Relaxed structures from a DFT study of these cases:
- N on O's site with added F near the interface of amorphous Al2O3 on amorphous InGaZnO4
- N on O's site near the interface of amorphous Al2O3 on amorphous InGaZnO4

They can include metastable forms and reference structures, such as a clean host or a free molecule. Learned potentials proposed many of the starting structures, and made any amorphous part.

A periodic cell (Al52FGa20In20NO157Zn20, charge +3, net moment 1 μB), relaxed in r2SCAN:
271
Lattice="11 0 0 0 11 0 0 0 25.6374" pbc="T T T"
O 7.589 9.489 0.223
Ga 8.314 3.718 0.254
O 0.29 9.926 0.264
In 2.589 3.953 0.489
Zn 6.959 0.26 0.685
Zn 3.554 0.528 0.662
O 5.698 7.195 0.656
Ga 5.711 5.3 1.019
O 9.012 5.317 0.961
In 10.972 6.145 1.133
In 3.572 7.5 1.094
In 9.421 9.097 1.062
O 5.861 3.237 1.151
O 1.399 7.72 1.151
O 3.868 5.358 1.378
O 3.102 2.203 1.614
O 9.079 2.657 1.584
Zn 10.982 2.905 1.628
O 3.335 9.816 1.59
O 0.424 0.984 1.758
Zn 1.463 9.633 1.881
O 0.925 4.485 2.174
O 5.841 0.305 2.349
Ga 5.774 2.131 2.545
O 9.633 7.529 2.525
O 8.787 10.62 2.461
O 6.412 5.584 2.814
Zn 8.443 5.802 2.769
Ga 10.367 0.31 3.084
O 4.246 7.706 3.095
Ga 2.829 2.024 3.399
Zn 8.845 2.866 3.476
O 0.366 9.718 3.525
In 4.248 9.896 3.483
O 7.12 2.152 3.836
Zn 4.873 4.729 3.771
O 1.024 6.731 3.785
O 4.576 2.718 3.863
Ga 1.271 4.88 3.973
Ga 10.68 7.975 4.007
O 2.892 0.376 4.146
O 9.343 4.597 4.111
In 7.374 10.931 4.118
In 6.036 7.374 4.177
O 1.626 2.996 4.349
Zn 2.857 7.138 4.344
O 10.06 1.457 4.496
O 5.999 9.426 4.452
O 3.155 5.188 4.555
O 7.892 7.016 4.99
Zn 1.594 10.221 5.032
O 2.948 8.875 5.164
Ga 5.794 2.454 5.423
O 6.133 4.335 5.425
O 8.736 10.003 5.461
Zn 0.123 2.83 5.655
In 8.235 5.104 5.745
O 10.599 8.066 5.832
O 6.656 0.918 5.944
O 0.761 4.806 5.9
O 4.983 6.942 5.991
In 2.746 3.931 6.275
In 9.774 0.418 6.49
O 4.233 2.302 6.552
In 8.612 8.234 6.649
Zn 0.247 6.451 6.702
O 0.801 10.665 6.743
Zn 5.351 5.348 6.93
In 3.866 8.342 6.967
Zn 2.8 0.9 7.14
O 1.559 2.407 7.145
O 9.867 2.417 7.138
F 7.646 3.861 7.309
O 9.265 6.176 7.331
O 4.127 10.429 7.4
O 1.756 7.59 7.595
In 6.327 10.83 7.648
O 6.958 8.783 7.835
Ga 0.782 9.178 7.845
O 3.935 4.511 7.906
O 8.441 0.237 8.189
Ga 4.498 2.754 8.441
O 6.142 1.875 8.614
In 8.209 2.333 8.576
O 10.097 8.92 8.598
N 6.476 5.537 8.688
In 0.288 2.926 8.771
Zn 8.666 5.46 9.032
O 4.264 8.297 9.085
O 3.333 1.22 9.252
O 1.95 9.665 9.317
Ga 3.859 10.2 9.313
Zn 2.247 7.508 9.539
O 10.915 1.064 9.638
O 9.409 3.771 9.6
O 5.789 6.055 9.598
In 6.352 8.341 9.784
O 5.684 10.443 9.854
O 1.724 3.768 9.983
Ga 9.98 7.823 10.132
In 9.338 10.855 10.067
Zn 1.561 0.324 10.179
O 8.258 7.05 10.219
O 4.642 3.324 10.272
O 0.44 6.771 10.294
Zn 6.07 1.344 10.55
O 8.058 1.458 10.627
O 3.155 6.439 10.837
Ga 4.404 5.022 10.933
Ga 2.954 2.693 10.955
O 9.785 9.284 11.301
In 1.243 5.22 11.539
O 2.146 1.261 11.717
In 9.167 2.822 11.769
O 3.411 9.393 11.82
Zn 7.522 6.272 12.019
Ga 4.222 7.546 12.018
O 5.919 8.492 11.961
O 5.198 1.251 12.243
O 3.146 4.156 12.209
O 5.402 5.955 12.196
O 10.894 3.762 12.258
O 8.052 4.505 12.372
Zn 5.012 10.36 12.43
O 10.119 1.071 12.767
Ga 0.933 1.236 13.077
Ga 9.828 8.877 13.105
O 8.305 7.724 13.217
O 0.585 8.23 13.343
Ga 2.307 9.148 13.33
O 3.255 7.405 13.546
Ga 5.954 2.016 13.697
Zn 4.243 4.771 13.669
O 0.934 5.52 13.659
O 7.813 2.192 13.771
Ga 6.718 8.445 13.797
O 5.866 3.807 14.045
Al 0.09 4.021 14.048
O 1.488 10.724 13.951
Al 7.739 4.07 14.062
O 6.272 10.204 14.062
O 1.061 2.564 14.286
Al 0.758 6.959 14.583
O 9.504 9.903 14.567
In 9.31 1.03 14.785
O 9.461 3.912 14.818
O 7.457 5.59 15.039
O 3.178 9.293 15.104
O 5.774 7.637 15.247
O 5.333 1.45 15.382
O 4.136 5.744 15.383
Al 3.673 7.566 15.357
O 10.258 7.204 15.48
Al 1.98 10.446 15.682
Al 6.198 10.936 15.68
O 3.104 3.453 15.78
O 1.995 6.837 15.799
Al 5.846 5.75 15.873
Al 8.714 6.461 15.974
Al 9.887 8.938 16.009
Al 1.422 2.54 16.054
O 0.682 4.284 16.102
Al 2.439 5.087 16.1
O 7.847 0.307 16.219
O 2.27 1.027 16.294
O 10.544 1.899 16.398
Al 4.626 2.793 16.393
O 8.267 8.201 16.365
O 0.49 9.651 16.381
Al 9.835 3.597 16.646
O 5.762 4.137 16.783
O 5.581 9.757 16.818
Al 6.593 8.242 16.96
O 8.098 2.833 17.212
O 8.96 5.181 17.198
O 3.983 7.697 17.292
O 6.652 6.42 17.409
Al 7.305 4.35 17.618
O 2.744 10.178 17.686
Al 7.923 1.175 17.762
O 4.309 1.97 17.904
O 2.526 5.228 17.868
Al 4.22 9.339 17.851
O 1.545 2.588 18.045
Al 2.657 1.083 18.128
Al 0.998 9.596 18.094
Al 2.756 6.903 18.309
O 10.332 3.524 18.49
O 6.509 0.57 18.643
Al 1.167 4.3 18.632
O 1.382 7.952 18.582
O 10.208 9.095 18.589
O 9.348 0.826 18.744
Al 10.905 1.803 18.66
O 6.827 8.538 18.735
O 0.889 0.219 18.836
O 0.14 5.741 18.985
Al 9.46 5.027 19.25
Al 7.238 6.812 19.168
Al 10.707 7.442 19.23
O 7.503 4.754 19.336
Al 5.137 1.557 19.441
O 8.983 6.836 19.41
O 4.585 9.372 19.634
Al 9.49 10.319 19.661
Al 6.416 10.002 19.792
O 3.36 0.933 19.866
O 3.497 6.77 19.915
O 1.908 4.222 20.323
O 5.984 2.836 20.442
O 5.977 6.414 20.36
O 0.449 1.928 20.457
O 8.014 10.229 20.54
Al 0.994 0.213 20.717
Al 4.868 7.789 20.747
Al 6.157 4.646 20.775
O 5.58 0.385 20.87
O 2.128 9.798 20.856
Al 3.812 10.548 20.928
O 9.763 4.64 20.98
Al 2.977 5.474 20.962
O 0.156 7.483 21.029
O 10.493 10.319 21.076
Al 1.346 2.988 21.475
O 6.211 8.81 21.471
O 4.369 4.604 21.628
Al 6.581 1.672 21.799
Al 1.761 8.29 21.827
Al 0.016 5.672 21.859
O 1.752 6.351 21.988
O 3.627 8.197 22.039
O 8.251 2.304 22.216
Al 7.61 9.627 22.152
O 7.178 4.848 22.293
Al 8.804 4.102 22.379
O 1.01 0.492 22.527
O 2.731 2.442 22.488
O 0.553 4.025 22.646
O 3.891 10.928 22.755
Al 4.155 3.392 22.912
Al 10.624 10.256 22.88
O 7.014 0.116 23.032
O 9.089 9.069 22.979
O 5.617 2.412 23.118
O 9.803 5.958 23.109
Al 2.489 0.851 23.306
O 0.808 8.891 23.284
O 5.031 6.419 23.628
Al 6.597 5.767 23.701
Al 4.176 7.899 23.669
Al 8.67 1.647 23.837
Al 9.284 7.468 23.787
Al 5.366 10.829 23.753
O 9.332 3.504 24.134
O 10.001 0.509 24.179
O 7.584 7.177 24.197
Al 0.108 3.929 24.324
O 5.371 9.127 24.263
O 4.071 3.503 24.678
O 2.831 8.019 24.769
O 2.15 0.529 24.961
Al 5.714 2.647 25.008
Al 1.06 8.418 25.035
O 6.714 4.604 25.071
O 5.204 0.819 25.23
O 7.509 1.955 25.163
O 1.026 5.147 25.194
O 10.292 7.687 25.231
Al 6.571 8.231 25.215
O 0.579 2.576 25.343
Al 0.453 0.749 25.515

A periodic cell (Al52FGa20In20NO157Zn20, charge +4), relaxed in r2SCAN:
271
Lattice="11 0 0 0 11 0 0 0 25.6374" pbc="T T T"
Ga 8.344 3.689 0.236
O 7.539 9.479 0.271
O 0.297 9.921 0.3
In 2.578 3.911 0.441
Zn 6.936 0.271 0.681
Zn 3.56 0.526 0.678
O 5.704 7.176 0.683
O 8.976 5.329 0.917
Ga 5.799 5.297 0.982
In 10.941 6.142 1.04
In 9.397 9.119 1.038
In 3.582 7.486 1.099
O 5.909 3.256 1.163
O 1.4 7.695 1.211
O 3.919 5.283 1.429
O 9.152 2.676 1.591
O 3.152 2.208 1.655
Zn 0.064 2.926 1.672
O 3.329 9.856 1.706
O 0.463 0.986 1.786
Zn 1.448 9.607 1.897
O 0.919 4.597 2.163
O 5.875 0.382 2.425
O 8.802 10.664 2.448
O 9.579 7.548 2.542
Ga 5.797 2.22 2.611
Zn 8.447 5.792 2.706
O 6.419 5.532 2.883
Ga 10.373 0.34 3.093
O 4.227 7.585 3.111
Zn 4.459 4.785 3.296
Ga 2.851 2.072 3.437
Zn 8.932 2.87 3.468
In 4.298 9.835 3.537
O 0.351 9.723 3.566
O 7.143 2.345 3.895
O 4.582 2.866 3.897
O 9.465 4.659 4.042
Ga 1.147 4.823 4.003
Ga 10.575 8.01 4.024
In 7.322 10.91 4.049
O 0.931 6.731 4.106
O 1.443 2.943 4.165
Zn 2.822 7.129 4.334
In 6.001 7.181 4.291
O 6.088 9.247 4.341
O 3.026 0.472 4.371
O 10.093 1.496 4.533
O 3.044 5.161 4.555
Zn 1.588 10.205 5.039
O 2.98 8.898 5.11
O 7.829 6.888 5.295
O 8.741 10.061 5.351
Ga 5.954 2.581 5.467
In 8.2 4.88 5.61
O 6.335 0.772 5.752
Zn 0.294 2.75 5.8
O 10.413 7.964 5.867
O 6.265 4.374 5.965
O 0.807 4.727 6.006
O 4.862 6.817 6.067
Zn 3.32 0.934 6.34
F 8.239 2.782 6.306
In 9.8 0.458 6.404
In 2.897 4.093 6.391
Zn 0.649 6.578 6.354
O 4.425 2.53 6.6
In 8.523 8.396 6.596
O 0.693 10.585 6.686
O 1.903 2.236 6.844
In 3.878 8.354 6.949
O 4.193 10.448 7.245
Zn 5.501 5.53 7.362
O 1.79 7.666 7.519
O 10.334 2.221 7.58
In 6.358 10.855 7.594
O 6.91 8.792 7.773
N 9.012 5.175 7.853
Ga 0.768 9.222 7.896
O 8.465 0.211 8.06
O 9.568 6.22 8.082
O 3.943 4.571 8.165
In 8.35 2.333 8.399
Ga 4.519 2.715 8.539
O 6.273 1.989 8.57
O 10.086 8.917 8.644
In 1.16 2.064 8.787
O 8.69 4.46 8.893
O 4.275 8.367 9.04
Ga 3.855 10.36 9.118
O 3.356 1.275 9.173
O 2.025 9.652 9.242
O 6.053 5.902 9.272
Zn 2.229 7.589 9.546
In 6.304 8.222 9.724
O 5.696 10.502 9.721
In 9.454 10.755 9.897
O 0.244 0.674 9.993
O 1.77 3.619 9.991
Ga 4.579 5.211 10.238
Ga 9.932 7.762 10.188
O 0.478 6.821 10.343
O 8.162 7.235 10.314
O 8.27 1.555 10.424
O 4.685 3.363 10.372
Zn 7.582 5.377 10.445
Zn 6.216 1.319 10.484
O 3.215 6.408 10.686
Zn 1.734 10.735 10.853
Ga 3.034 2.81 11.175
O 9.812 9.296 11.316
In 1.188 5.148 11.481
O 3.077 9.536 11.798
O 2.293 1.294 11.851
In 9.176 2.533 11.994
O 5.42 5.934 12.007
Ga 4.189 7.428 11.97
O 5.67 8.615 11.972
O 5.245 1.259 12.122
O 10.803 3.674 12.201
O 8 4.538 12.181
Zn 4.757 10.431 12.331
O 2.902 4.196 12.377
Zn 7.254 6.327 12.755
O 10.167 0.929 12.909
Ga 0.995 1.248 13.142
Ga 9.771 9.005 13.135
O 8.146 7.951 13.273
O 0.488 8.274 13.407
Ga 2.211 9.11 13.417
Zn 4.279 4.812 13.477
O 0.629 5.588 13.53
O 3.223 7.43 13.472
Ga 5.892 1.968 13.66
O 7.785 2.133 13.661
Ga 6.54 8.68 13.786
O 5.88 3.795 13.899
Al 0.028 4.025 14.027
Al 7.701 4.008 13.982
O 1.475 10.732 14.025
O 6.092 10.401 14.057
O 1.023 2.6 14.298
Al 0.603 6.94 14.581
O 9.37 3.821 14.735
O 9.461 9.922 14.66
O 7.408 5.664 14.825
In 9.305 1.007 14.898
O 3.133 9.261 15.122
O 5.706 7.7 15.199
O 4.125 5.738 15.277
Al 3.628 7.543 15.329
O 5.271 1.541 15.375
O 10.157 7.205 15.538
Al 6.09 0.015 15.728
O 1.945 6.801 15.674
O 3.043 3.472 15.812
Al 5.807 5.772 15.811
Al 1.975 10.443 15.756
O 0.596 4.311 16.021
Al 8.573 6.53 16.016
Al 1.386 2.563 16.07
Al 2.387 5.098 16.072
Al 9.858 8.94 16.094
O 7.755 0.333 16.228
O 2.246 1.053 16.316
O 10.522 1.915 16.414
Al 4.557 2.836 16.426
O 8.198 8.281 16.382
O 0.471 9.65 16.412
Al 9.799 3.607 16.632
O 5.758 4.161 16.699
O 5.492 9.784 16.812
Al 6.528 8.295 16.943
O 8.855 5.136 17.073
O 8.054 2.791 17.198
O 6.674 6.451 17.283
O 3.93 7.668 17.287
Al 7.274 4.297 17.602
O 2.71 10.186 17.674
Al 7.87 1.158 17.797
O 2.482 5.246 17.834
O 4.278 2.01 17.941
Al 4.162 9.312 17.869
O 1.499 2.627 18.05
Al 0.967 9.596 18.13
Al 2.613 1.104 18.156
Al 2.727 6.889 18.365
O 10.266 3.537 18.474
O 6.449 0.55 18.65
O 1.371 7.961 18.601
O 10.18 9.105 18.59
O 9.314 0.826 18.746
Al 10.864 1.827 18.68
Al 1.149 4.335 18.668
O 6.731 8.522 18.719
O 0.866 0.243 18.837
O 0.099 5.755 18.907
Al 7.199 6.805 19.128
Al 9.443 5.051 19.246
O 7.457 4.755 19.294
O 8.932 6.832 19.308
Al 10.682 7.448 19.303
Al 5.096 1.541 19.48
O 4.535 9.358 19.646
Al 9.465 10.32 19.67
Al 6.364 9.987 19.809
O 3.331 0.908 19.885
O 3.467 6.747 19.96
O 1.904 4.255 20.345
O 5.954 6.406 20.337
O 0.439 1.95 20.457
O 5.982 2.823 20.453
O 7.977 10.201 20.52
Al 0.964 0.227 20.73
Al 6.149 4.642 20.776
Al 4.843 7.777 20.755
O 5.558 0.372 20.896
O 2.055 9.78 20.858
O 9.766 4.715 20.963
O 0.084 7.488 21.035
Al 3.747 10.492 20.958
Al 2.957 5.492 21.081
O 10.433 10.401 21.098
Al 1.326 3.012 21.48
O 6.195 8.795 21.48
O 4.394 4.602 21.659
Al 6.594 1.671 21.803
Al 0.059 5.788 21.84
Al 1.659 8.185 21.778
O 3.607 8.251 22.026
Al 7.6 9.621 22.145
O 8.261 2.33 22.233
O 1.827 6.3 22.169
O 7.197 4.861 22.281
Al 8.866 4.163 22.387
O 0.997 0.5 22.547
O 2.709 2.464 22.517
O 0.468 3.992 22.629
O 3.87 10.937 22.776
Al 4.16 3.379 22.915
Al 10.619 10.251 22.88
O 7.021 0.116 23.039
O 9.072 9.084 23.004
O 5.615 2.386 23.136
O 9.806 5.928 23.138
Al 2.474 0.86 23.318
O 0.791 8.886 23.301
Al 6.596 5.78 23.672
O 5.037 6.466 23.666
Al 4.141 7.93 23.65
Al 5.361 10.846 23.746
Al 8.685 1.654 23.835
Al 9.289 7.466 23.762
O 10.013 0.515 24.224
O 9.346 3.49 24.177
O 7.588 7.179 24.204
Al 0.119 3.927 24.31
O 5.348 9.144 24.281
O 4.093 3.505 24.692
O 2.841 8.053 24.828
O 2.157 0.528 24.986
Al 5.735 2.649 25.008
O 6.719 4.598 25.041
Al 1.061 8.433 25.029
O 7.522 1.952 25.181
O 1.055 5.145 25.171
O 10.287 7.696 25.237
Al 6.547 8.222 25.201
O 5.213 0.818 25.259
O 0.634 2.598 25.374
Al 0.455 0.754 25.526

A periodic cell (Al52FGa20In20NO157Zn20, charge +4), relaxed in r2SCAN:
271
Lattice="11 0 0 0 11 0 0 0 25.6374" pbc="T T T"
O 7.507 9.474 0.218
O 0.265 9.898 0.202
Ga 8.293 3.725 0.267
In 2.534 3.883 0.471
Zn 6.935 0.273 0.674
Zn 3.554 0.558 0.693
O 5.648 7.169 0.68
Ga 5.74 5.28 0.993
In 9.37 9.102 0.958
O 5.83 3.24 1.141
O 8.904 5.307 1.105
In 10.882 6.13 1.091
In 3.524 7.463 1.091
O 1.359 7.691 1.164
Zn 10.949 2.873 1.542
O 3.844 5.259 1.473
O 9.053 2.626 1.581
O 0.407 0.963 1.68
O 3.054 2.199 1.732
O 3.277 9.893 1.7
Zn 1.409 9.628 1.798
O 0.78 4.467 2.184
O 5.776 0.39 2.353
O 8.722 10.648 2.36
O 9.599 7.578 2.458
Ga 5.759 2.211 2.585
O 6.322 5.479 2.826
Zn 8.396 5.856 2.924
Ga 10.3 0.321 2.963
O 4.119 7.594 3.101
Zn 4.411 4.799 3.353
Ga 2.784 2.109 3.522
Zn 8.851 2.896 3.451
O 0.324 9.755 3.452
In 4.134 9.845 3.566
O 0.877 6.637 3.835
O 7.132 2.205 3.856
O 4.556 2.834 3.921
Ga 10.635 8.021 3.911
Ga 0.54 4.811 4.018
In 7.23 10.919 3.965
In 6.001 7.231 4.091
O 9.606 4.539 4.172
O 5.982 9.296 4.218
Zn 2.691 6.998 4.259
O 10.141 1.476 4.401
O 1.637 3.208 4.44
O 2.879 0.535 4.518
O 7.944 6.7 4.809
O 3.596 5.393 4.991
O 2.775 8.84 5.025
Zn 1.415 10.211 5.021
O 8.54 10.041 5.345
Ga 5.793 2.53 5.422
Zn 0.12 2.814 5.742
O 10.499 8.181 5.718
O 6.29 0.815 5.781
O 6.462 4.188 5.781
In 8.46 4.82 6.004
O 0.672 4.897 6.029
O 5.404 7.233 6.124
In 9.576 0.545 6.254
In 8.47 8.129 6.338
In 2.629 4.154 6.402
Zn 2.982 0.961 6.596
Zn 5.22 5.407 6.562
O 4.207 2.616 6.739
O 9.364 2.812 6.727
Zn 0.209 6.626 6.691
O 0.574 10.784 6.665
In 3.784 8.308 6.762
O 1.51 2.426 7.15
O 4.116 10.422 7.204
O 9.323 6.263 7.302
O 1.623 7.764 7.523
In 6.392 10.777 7.533
O 7.129 8.831 7.741
Ga 0.707 9.373 7.828
O 3.773 5.279 7.881
O 8.469 0.475 8.001
F 7.443 4.564 8.121
Ga 4.469 2.418 8.595
In 8.103 2.559 8.559
O 6.166 1.736 8.674
O 10.089 9.055 8.671
In 0.39 2.914 8.846
O 4.124 8.268 8.83
Zn 9.204 5.548 9.126
Ga 3.871 10.178 9.11
O 3.384 1.034 9.217
O 1.905 9.727 9.299
Zn 2.212 7.702 9.414
In 6.219 8.032 9.413
O 9.589 3.674 9.53
Ga 3.967 5.363 9.719
O 5.719 10.19 9.697
O 10.956 1.131 9.823
In 9.405 10.78 9.781
O 1.718 3.922 10.016
O 4.366 3.547 10.053
O 8.141 7.14 10.072
Zn 1.696 0.411 10.21
O 10.867 6.445 10.155
Ga 9.86 7.935 10.18
O 8.144 1.276 10.543
O 5.286 6.459 10.503
Zn 6.234 0.915 10.553
O 7.052 4.287 10.602
O 2.741 6.469 10.719
Ga 2.927 3.003 11.167
O 9.779 9.37 11.335
N 7.722 4.014 11.542
In 1.055 5.306 11.572
O 2.223 1.425 11.716
In 9.403 2.334 11.774
Ga 4.238 7.436 11.825
O 3.55 9.306 11.755
Zn 7.523 6.885 11.908
O 5.337 1.105 12.209
O 10.703 3.754 12.308
O 5.996 8.12 12.338
O 2.921 4.293 12.426
O 7.883 4.964 12.46
Zn 5.052 10.213 12.602
O 10.285 0.813 12.919
Ga 1.102 1.186 13.142
Ga 9.927 9.099 13.189
O 8.472 7.865 13.343
Ga 2.432 9.04 13.298
O 3.377 7.288 13.43
O 0.644 8.304 13.373
Ga 6.055 1.967 13.633
O 0.608 5.63 13.608
O 7.93 2.237 13.692
O 5.914 3.798 13.851
Zn 4.051 4.425 13.877
O 1.776 10.707 13.904
Ga 6.838 8.435 14.029
Al 0.049 4.035 14.092
O 6.341 10.21 14.133
Al 7.752 4.074 14.184
O 1.036 2.567 14.283
Al 0.687 7.017 14.624
O 9.582 9.933 14.772
In 9.377 1.018 14.902
O 9.433 3.904 14.882
O 3.308 9.215 15.049
O 7.468 5.619 15.061
O 5.385 1.482 15.333
Al 3.74 7.495 15.304
O 4.185 5.703 15.391
O 5.779 7.614 15.359
O 3.164 3.462 15.699
O 2.043 6.804 15.679
O 10.297 7.241 15.668
Al 2.143 10.411 15.674
Al 6.215 10.959 15.739
Al 5.864 5.769 15.926
O 0.722 4.293 16.029
Al 8.727 6.496 16.038
Al 1.431 2.537 16.054
Al 2.45 5.098 16.112
O 7.846 0.374 16.256
O 2.323 1.041 16.255
Al 9.942 8.96 16.261
O 0.645 9.63 16.329
O 10.584 1.923 16.439
Al 4.659 2.773 16.4
O 8.219 8.223 16.353
Al 9.833 3.604 16.704
O 5.819 4.104 16.724
O 5.599 9.761 16.849
Al 6.581 8.225 17.021
O 8.962 5.176 17.217
O 8.117 2.849 17.258
O 3.986 7.665 17.316
O 6.666 6.38 17.462
O 2.824 10.198 17.628
Al 7.309 4.367 17.662
Al 7.925 1.2 17.819
O 4.338 1.975 17.906
O 2.553 5.226 17.86
Al 4.249 9.302 17.876
O 1.589 2.61 18.015
Al 1.09 9.606 18.044
Al 2.688 1.088 18.119
Al 2.775 6.889 18.371
O 10.185 9.11 18.372
O 10.371 3.525 18.499
O 1.417 7.982 18.582
O 6.51 0.569 18.658
O 9.379 0.821 18.732
Al 10.938 1.801 18.652
Al 1.196 4.317 18.666
O 0.936 0.217 18.788
O 6.812 8.519 18.77
O 0.161 5.763 18.869
Al 9.498 5.071 19.224
Al 7.253 6.799 19.218
O 8.995 6.866 19.348
Al 10.743 7.447 19.255
O 7.512 4.761 19.37
Al 5.143 1.545 19.47
O 4.588 9.356 19.65
Al 9.498 10.284 19.6
Al 6.412 9.996 19.82
O 3.382 0.91 19.855
O 3.491 6.746 19.972
O 1.916 4.246 20.349
O 0.496 1.911 20.427
O 5.983 6.411 20.4
O 5.999 2.83 20.452
O 8.034 10.209 20.514
Al 1.014 0.191 20.694
Al 6.171 4.638 20.804
Al 4.871 7.782 20.774
O 2.122 9.772 20.833
O 5.595 0.379 20.887
O 9.81 4.716 20.937
Al 3.797 10.509 20.939
O 0.144 7.49 20.983
O 10.503 10.311 21.009
Al 2.974 5.484 21.084
Al 1.324 2.999 21.474
O 6.223 8.816 21.485
O 4.401 4.593 21.666
Al 6.605 1.686 21.816
Al 0.08 5.795 21.811
Al 1.7 8.178 21.757
O 3.625 8.229 22.029
Al 7.621 9.646 22.142
O 8.277 2.349 22.235
O 1.839 6.284 22.171
O 7.217 4.859 22.299
Al 8.897 4.189 22.375
O 1.006 0.462 22.515
O 2.705 2.449 22.504
O 0.455 3.977 22.622
O 3.888 10.938 22.749
Al 10.632 10.221 22.824
Al 4.142 3.378 22.924
O 7.017 0.123 23.035
O 9.088 9.08 22.976
O 5.611 2.41 23.131
O 9.802 5.931 23.089
Al 2.481 0.84 23.295
O 0.798 8.856 23.259
Al 6.594 5.765 23.683
O 5.036 6.445 23.672
Al 9.273 7.456 23.733
Al 4.132 7.902 23.656
Al 5.359 10.825 23.744
Al 8.687 1.687 23.844
O 10.008 0.524 24.164
O 9.331 3.528 24.207
O 7.581 7.17 24.204
Al 0.11 3.938 24.303
O 5.325 9.126 24.27
O 4.053 3.49 24.701
O 2.82 8.02 24.808
O 2.17 0.519 24.964
Al 5.709 2.629 25
Al 1.034 8.379 24.989
O 6.702 4.605 25.064
O 5.188 0.813 25.235
O 7.498 1.958 25.165
O 1.012 5.142 25.214
O 10.267 7.649 25.199
Al 6.512 8.2 25.195
O 0.639 2.578 25.306
Al 0.45 0.729 25.442
